Relaxed structures from a DFT study of MeOH adsorbed on amorphous SiO2 with 4.1 Si-CH3 per nm²

They can include metastable forms and reference structures, such as a clean host or a free molecule. Learned potentials proposed many of the starting structures, and made any amorphous part.

A slab (C7H28O55Si29), relaxed in r2SCAN+rVV10 with the first 34 atoms held:
119
Lattice="12.0481 0 0 -0.1842 12.0409 0 0 0 28" pbc="T T F"
H 6.495 8.504 5
H 1.397 2.37 5.221
H 5.891 4.253 5.189
H 11.44 11.547 5.236
O 0.269 11.591 5.618
O 0.771 2.226 5.933
O 8.161 3.645 6.092
H 10.633 4.226 6.212
Si 6.606 3.958 6.436
Si 6.571 8.685 6.449
Si 0.771 0.764 6.654
O 7.192 10.182 6.744
H 2.94 4.14 6.884
Si 9.444 3.98 7.027
O 5.941 2.668 7.147
O 7.549 7.546 7.092
O 5.076 8.57 7.086
O 2.237 0.405 7.21
O 6.488 5.182 7.481
O 9.145 0.083 7.704
O 11.695 0.874 7.784
O 9.067 5.368 7.81
O 3.884 10.753 7.875
O 9.703 2.679 7.951
Si 7.654 6.183 7.968
Si 7.948 10.878 8
Si 3.326 0.06 8.346
Si 10.2 1.178 8.301
Si 4.285 9.267 8.312
O 8.806 9.659 8.647
O 2.967 8.441 8.835
O 6.863 11.426 9.101
O 5.329 9.28 9.562
O 2.308 11.819 9.685
Si 2.995 4.307 8.334
O 2.995 5.901 8.481
O 4.47 1.163 8.658
Si 5.355 2.518 8.666
O 4.362 3.742 8.986
O 1.771 3.636 9.165
O 7.331 6.453 9.528
Si 2.85 7.032 9.595
O 6.507 2.624 9.82
O 10.332 1.087 9.901
Si 9.225 9.484 10.203
O 1.421 6.818 10.336
O 10.703 10.046 10.44
O 11.702 3.276 10.579
O 4.145 7.033 10.587
Si 1.272 3.342 10.68
O 9.045 7.973 10.715
Si 7.109 11.456 10.71
O 9.013 3.143 10.823
Si 10.437 2.334 10.933
Si 4.984 8.399 10.919
Si 7.569 2.406 11.028
Si 7.707 7.086 10.964
Si 2.024 0.32 11.129
O 7.926 0.841 11.061
O 8.204 10.354 11.093
O 1.966 1.955 11.199
O 0.338 11.857 11.355
O 6.427 7.959 11.512
O 1.652 4.596 11.676
O 5.89 11.229 11.748
Si 1.168 6.16 11.804
Si 11.461 10.608 11.75
O 3.985 9.255 11.86
O 8.067 5.988 12.072
O 0.342 9.36 12.189
O 2.801 11.665 12.236
O 10.734 1.771 12.404
O 11.718 6.208 12.436
O 7.051 2.713 12.544
O 1.954 7.201 12.796
Si 3.382 10.315 12.934
O 10.421 11.191 12.867
H 3.931 2.568 12.963
H 10.402 4.311 13.171
H 8.924 3.441 13.291
Si 1.167 8.552 13.325
Si 6.002 11.183 13.406
Si 10.332 0.652 13.506
Si 8.572 5.837 13.625
H 7.104 9.064 13.71
H 8.318 10.332 13.709
O 8.762 0.951 13.839
C 9.481 4.236 13.752
O 6.211 0.668 13.945
Si 7.364 1.804 13.901
H 2.589 3.247 13.893
O 2.272 9.583 13.864
O 4.565 10.679 13.949
C 3.59 2.824 13.972
Si 11.327 6.649 14
O 9.733 6.951 14.003
C 7.317 10.08 14.047
H 4.255 3.599 14.376
O 0.061 8.043 14.384
H 6.317 5.383 14.475
H 6.706 7.096 14.579
H 4.311 1.167 14.675
C 7.109 6.092 14.722
H 0.375 0.77 14.777
O 3.512 1.689 14.816
H 9.742 3.959 14.771
H -0.054 4.387 14.835
C 11.358 0.837 15.016
H 7.293 10.091 15.139
C -0.077 5.407 15.215
H 11.183 1.801 15.497
C 7.16 2.72 15.481
H 0.945 5.693 15.475
H 6.12 3.035 15.586
H 7.798 3.583 15.627
H 11.132 0.052 15.739
H 7.356 5.981 15.78
H 11.39 5.414 16.141
H 7.36 2.005 16.284

A slab (C7H28O55Si29), relaxed in r2SCAN+rVV10 with the first 34 atoms held:
119
Lattice="12.0481 0 0 -0.1842 12.0409 0 0 0 28" pbc="T T F"
H 6.495 8.504 5
H 1.397 2.37 5.221
H 5.891 4.253 5.189
H 11.44 11.547 5.236
O 0.269 11.591 5.618
O 0.771 2.226 5.933
O 8.161 3.645 6.092
H 10.633 4.226 6.212
Si 6.606 3.958 6.436
Si 6.571 8.685 6.449
Si 0.771 0.764 6.654
O 7.192 10.182 6.744
H 2.94 4.14 6.884
Si 9.444 3.98 7.027
O 5.941 2.668 7.147
O 7.549 7.546 7.092
O 5.076 8.57 7.086
O 2.237 0.405 7.21
O 6.488 5.182 7.481
O 9.145 0.083 7.704
O 11.695 0.874 7.784
O 9.067 5.368 7.81
O 3.884 10.753 7.875
O 9.703 2.679 7.951
Si 7.654 6.183 7.968
Si 7.948 10.878 8
Si 3.326 0.06 8.346
Si 10.2 1.178 8.301
Si 4.285 9.267 8.312
O 8.806 9.659 8.647
O 2.967 8.441 8.835
O 6.863 11.426 9.101
O 5.329 9.28 9.562
O 2.308 11.819 9.685
Si 3 4.307 8.333
O 3.006 5.901 8.475
O 4.469 1.163 8.658
Si 5.358 2.516 8.666
O 4.364 3.739 8.99
O 1.775 3.641 9.167
O 7.332 6.452 9.528
Si 2.851 7.03 9.59
O 6.515 2.619 9.812
O 10.342 1.093 9.901
Si 9.22 9.484 10.205
O 1.417 6.807 10.319
O 10.697 10.051 10.443
O 11.709 3.285 10.589
O 4.14 7.03 10.59
Si 1.279 3.344 10.682
O 9.043 7.972 10.714
Si 7.105 11.457 10.711
O 9.017 3.144 10.819
Si 10.441 2.34 10.934
Si 4.982 8.4 10.917
Si 7.573 2.405 11.024
Si 7.706 7.085 10.967
Si 2.022 0.319 11.129
O 7.934 0.839 11.057
O 8.196 10.35 11.094
O 1.97 1.956 11.201
O 0.336 11.858 11.357
O 6.422 7.957 11.512
O 1.675 4.599 11.68
O 5.883 11.234 11.745
Si 1.165 6.161 11.792
O 3.972 9.257 11.845
Si 11.451 10.614 11.755
O 8.065 5.994 12.079
O 0.328 9.364 12.199
O 2.792 11.672 12.249
O 10.738 1.777 12.407
O 11.718 6.204 12.421
O 7.043 2.717 12.528
O 1.955 7.206 12.776
Si 3.383 10.312 12.931
O 10.409 11.204 12.866
H 4.05 2.433 13.107
H 10.379 4.316 13.154
H 8.906 3.443 13.296
H 3.834 4.752 13.257
Si 1.165 8.549 13.322
Si 5.996 11.196 13.407
Si 10.315 0.664 13.507
Si 8.563 5.842 13.637
C 9.469 4.239 13.749
H 7.109 9.076 13.693
H 8.315 10.351 13.713
O 6.21 0.674 13.936
O 8.755 0.982 13.85
Si 7.341 1.821 13.899
H 2.507 2.91 13.858
O 2.269 9.582 13.859
O 4.564 10.667 13.945
C 3.597 2.953 13.957
Si 11.334 6.632 13.993
O 9.744 6.942 14.007
C 7.313 10.089 14.041
O 4.062 4.294 14.072
O 0.071 8.025 14.383
H 6.282 5.467 14.482
H 6.769 7.154 14.637
C 7.115 6.124 14.741
H 0.354 0.701 14.783
H 9.746 3.96 14.764
H 11.978 4.357 14.8
H 3.888 2.434 14.869
C 11.344 0.831 15.02
H 7.283 10.088 15.134
C -0.043 5.377 15.178
C 7.104 2.781 15.445
H 6.159 3.323 15.385
H 1.001 5.634 15.376
H 11.216 1.812 15.481
H 7.887 3.489 15.694
H 11.075 0.072 15.757
H 7.366 5.966 15.792
H 11.477 5.404 16.134
H 7.024 2.057 16.26

A slab (C7H28O55Si29), relaxed in r2SCAN+rVV10 with the first 34 atoms held:
119
Lattice="12.0481 0 0 -0.1842 12.0409 0 0 0 28" pbc="T T F"
H 6.495 8.504 5
H 1.397 2.37 5.221
H 5.891 4.253 5.189
H 11.44 11.547 5.236
O 0.269 11.591 5.618
O 0.771 2.226 5.933
O 8.161 3.645 6.092
H 10.633 4.226 6.212
Si 6.606 3.958 6.436
Si 6.571 8.685 6.449
Si 0.771 0.764 6.654
O 7.192 10.182 6.744
H 2.94 4.14 6.884
Si 9.444 3.98 7.027
O 5.941 2.668 7.147
O 7.549 7.546 7.092
O 5.076 8.57 7.086
O 2.237 0.405 7.21
O 6.488 5.182 7.481
O 9.145 0.083 7.704
O 11.695 0.874 7.784
O 9.067 5.368 7.81
O 3.884 10.753 7.875
O 9.703 2.679 7.951
Si 7.654 6.183 7.968
Si 7.948 10.878 8
Si 3.326 0.06 8.346
Si 10.2 1.178 8.301
Si 4.285 9.267 8.312
O 8.806 9.659 8.647
O 2.967 8.441 8.835
O 6.863 11.426 9.101
O 5.329 9.28 9.562
O 2.308 11.819 9.685
Si 3 4.307 8.333
O 3.005 5.901 8.476
O 4.469 1.163 8.658
Si 5.357 2.516 8.666
O 4.364 3.739 8.989
O 1.774 3.641 9.166
O 7.331 6.452 9.529
Si 2.85 7.03 9.591
O 6.513 2.619 9.813
O 10.342 1.093 9.901
Si 9.219 9.484 10.205
O 1.415 6.81 10.32
O 10.697 10.05 10.444
O 11.707 3.287 10.587
O 4.139 7.031 10.591
Si 1.277 3.345 10.681
O 9.042 7.972 10.714
Si 7.105 11.457 10.711
O 9.016 3.145 10.818
Si 10.44 2.341 10.933
Si 4.981 8.4 10.918
Si 7.573 2.405 11.024
Si 7.705 7.085 10.967
Si 2.021 0.319 11.128
O 7.935 0.839 11.057
O 8.195 10.35 11.094
O 1.966 1.956 11.199
O 0.336 11.857 11.357
O 6.421 7.957 11.512
O 1.672 4.6 11.678
O 5.883 11.235 11.745
Si 1.164 6.162 11.791
O 3.972 9.259 11.845
Si 11.451 10.613 11.755
O 8.063 5.995 12.081
O 0.328 9.363 12.199
O 2.792 11.674 12.249
O 10.738 1.778 12.406
O 11.717 6.205 12.423
O 7.045 2.717 12.529
O 1.956 7.204 12.778
Si 3.383 10.314 12.931
O 10.41 11.204 12.867
H 4.098 2.57 12.961
H 10.379 4.319 13.153
H 8.904 3.448 13.295
H 3.834 4.853 13.332
Si 1.166 8.549 13.322
Si 5.997 11.197 13.408
Si 10.317 0.665 13.507
Si 8.563 5.845 13.639
C 9.469 4.242 13.749
H 7.11 9.077 13.689
H 8.315 10.352 13.714
H 2.566 2.924 13.797
O 6.213 0.675 13.938
O 8.757 0.983 13.852
Si 7.344 1.821 13.9
C 3.657 2.992 13.869
O 2.27 9.582 13.859
O 4.564 10.669 13.944
Si 11.333 6.635 13.994
O 9.743 6.946 14.006
C 7.313 10.089 14.04
O 4.088 4.329 14.098
O 0.072 8.026 14.385
H 6.284 5.473 14.491
H 6.774 7.16 14.643
H 3.991 2.397 14.718
C 7.119 6.128 14.746
H 0.359 0.713 14.777
H 9.746 3.961 14.763
H 11.977 4.36 14.806
C 11.348 0.835 15.018
H 7.281 10.085 15.133
C -0.049 5.381 15.184
C 7.107 2.782 15.447
H 6.166 3.331 15.386
H 0.992 5.64 15.392
H 11.214 1.813 15.483
H 7.894 3.485 15.698
H 11.087 0.071 15.753
H 7.373 5.971 15.796
H 11.462 5.406 16.135
H 7.02 2.059 16.261

A slab (C7H28O55Si29), relaxed in r2SCAN+rVV10 with the first 34 atoms held:
119
Lattice="12.0481 0 0 -0.1842 12.0409 0 0 0 28" pbc="T T F"
H 6.495 8.504 5
H 1.397 2.37 5.221
H 5.891 4.253 5.189
H 11.44 11.547 5.236
O 0.269 11.591 5.618
O 0.771 2.226 5.933
O 8.161 3.645 6.092
H 10.633 4.226 6.212
Si 6.606 3.958 6.436
Si 6.571 8.685 6.449
Si 0.771 0.764 6.654
O 7.192 10.182 6.744
H 2.94 4.14 6.884
Si 9.444 3.98 7.027
O 5.941 2.668 7.147
O 7.549 7.546 7.092
O 5.076 8.57 7.086
O 2.237 0.405 7.21
O 6.488 5.182 7.481
O 9.145 0.083 7.704
O 11.695 0.874 7.784
O 9.067 5.368 7.81
O 3.884 10.753 7.875
O 9.703 2.679 7.951
Si 7.654 6.183 7.968
Si 7.948 10.878 8
Si 3.326 0.06 8.346
Si 10.2 1.178 8.301
Si 4.285 9.267 8.312
O 8.806 9.659 8.647
O 2.967 8.441 8.835
O 6.863 11.426 9.101
O 5.329 9.28 9.562
O 2.308 11.819 9.685
Si 2.996 4.31 8.334
O 3.001 5.903 8.479
O 4.47 1.163 8.659
Si 5.355 2.518 8.666
O 4.36 3.74 8.987
O 1.769 3.646 9.166
O 7.33 6.456 9.527
Si 2.852 7.032 9.596
O 6.509 2.627 9.818
O 10.334 1.087 9.901
Si 9.223 9.485 10.204
O 1.424 6.812 10.337
O 10.703 10.046 10.437
O 11.703 3.277 10.582
O 4.145 7.035 10.589
Si 1.273 3.347 10.681
O 9.043 7.974 10.716
Si 7.108 11.458 10.71
O 9.015 3.143 10.823
Si 10.438 2.333 10.934
Si 4.984 8.402 10.919
Si 7.569 2.409 11.028
Si 7.706 7.087 10.964
Si 2.022 0.324 11.126
O 7.925 0.843 11.057
O 8.204 10.357 11.093
O 1.969 1.958 11.192
O 0.337 11.859 11.353
O 6.426 7.961 11.514
O 1.654 4.594 11.685
Si 11.461 10.608 11.747
O 5.888 11.232 11.748
Si 1.171 6.158 11.807
O 3.98 9.262 11.854
O 8.064 5.987 12.069
O 0.346 9.362 12.183
O 2.793 11.678 12.249
O 10.738 1.767 12.405
O 11.72 6.21 12.437
O 7.049 2.72 12.541
O 1.955 7.203 12.798
Si 3.38 10.318 12.932
O 10.419 11.188 12.864
H 10.407 4.32 13.154
H 3.919 2.994 13.278
H 8.937 3.438 13.285
Si 1.166 8.553 13.322
Si 5.997 11.195 13.408
Si 10.32 0.647 13.502
Si 8.571 5.834 13.622
C 9.492 4.238 13.741
H 7.084 9.072 13.73
H 8.308 10.329 13.706
O 8.751 0.948 13.825
H 2.351 2.336 13.791
O 6.202 0.681 13.939
Si 7.36 1.814 13.902
O 2.269 9.587 13.861
O 4.558 10.688 13.947
Si 11.323 6.653 13.999
O 9.729 6.953 13.997
C 3.259 2.841 14.14
C 7.307 10.089 14.053
O 0.056 8.049 14.379
H 2.977 3.819 14.534
H 6.315 5.379 14.474
H 6.71 7.092 14.58
C 7.11 6.085 14.721
H 0.347 0.699 14.803
H 4.378 1.39 14.793
H 9.761 3.962 14.758
H -0.017 4.402 14.821
C 11.332 0.824 15.023
H 7.291 10.113 15.146
O 3.895 2.127 15.186
C 11.962 5.413 15.22
H 11.195 1.805 15.481
C 7.173 2.735 15.477
H 0.915 5.726 15.522
H 6.138 3.072 15.566
H 7.841 3.574 15.632
H 11.059 0.066 15.76
H 7.357 5.972 15.778
H 11.348 5.383 16.122
H 7.339 2.012 16.281
